Relaxed surfaces of NiAs2 (Pnnm)

Miller indices refer to the conventional cell with roughly a = 4.8 Å, b = 5.8 Å, c = 3.5 Å. A slab's termination, or an adsorbate's site, needn't be the most stable one. Unless it was free, the lattice is the bulk crystal's, which may come from another functional.

A (101) slab (20 As and 10 Ni atoms), relaxed in r2SCAN:
30
Lattice="5.7714 0 0 0 5.9375 0 0 0 26.5329" pbc="T T F"
As 4.995 0.489 7.169
As 3.662 3.458 7.169
Ni 5.723 2.577 7.829
Ni 2.934 5.545 7.829
As 2.141 1.789 8.066
As 0.745 4.758 8.066
As 4.997 2.118 9.914
As 3.66 5.087 9.914
Ni 2.87 1.316 10.417
Ni 0.016 4.284 10.417
As 0.755 0.521 10.999
As 2.131 3.49 10.999
As 3.632 1.225 12.679
As 5.026 4.194 12.679
Ni 0 0.446 13.266
Ni 2.886 3.414 13.266
As 0.746 2.635 13.854
As 2.14 5.604 13.854
As 5.017 0.37 15.534
As 3.641 3.339 15.534
Ni 5.755 2.544 16.116
Ni 2.902 5.513 16.116
As 2.111 1.742 16.618
As 0.774 4.711 16.618
As 5.027 2.071 18.466
As 3.631 5.04 18.466
Ni 2.838 1.284 18.704
Ni 0.048 4.252 18.704
As 0.776 0.402 19.364
As 2.109 3.371 19.364
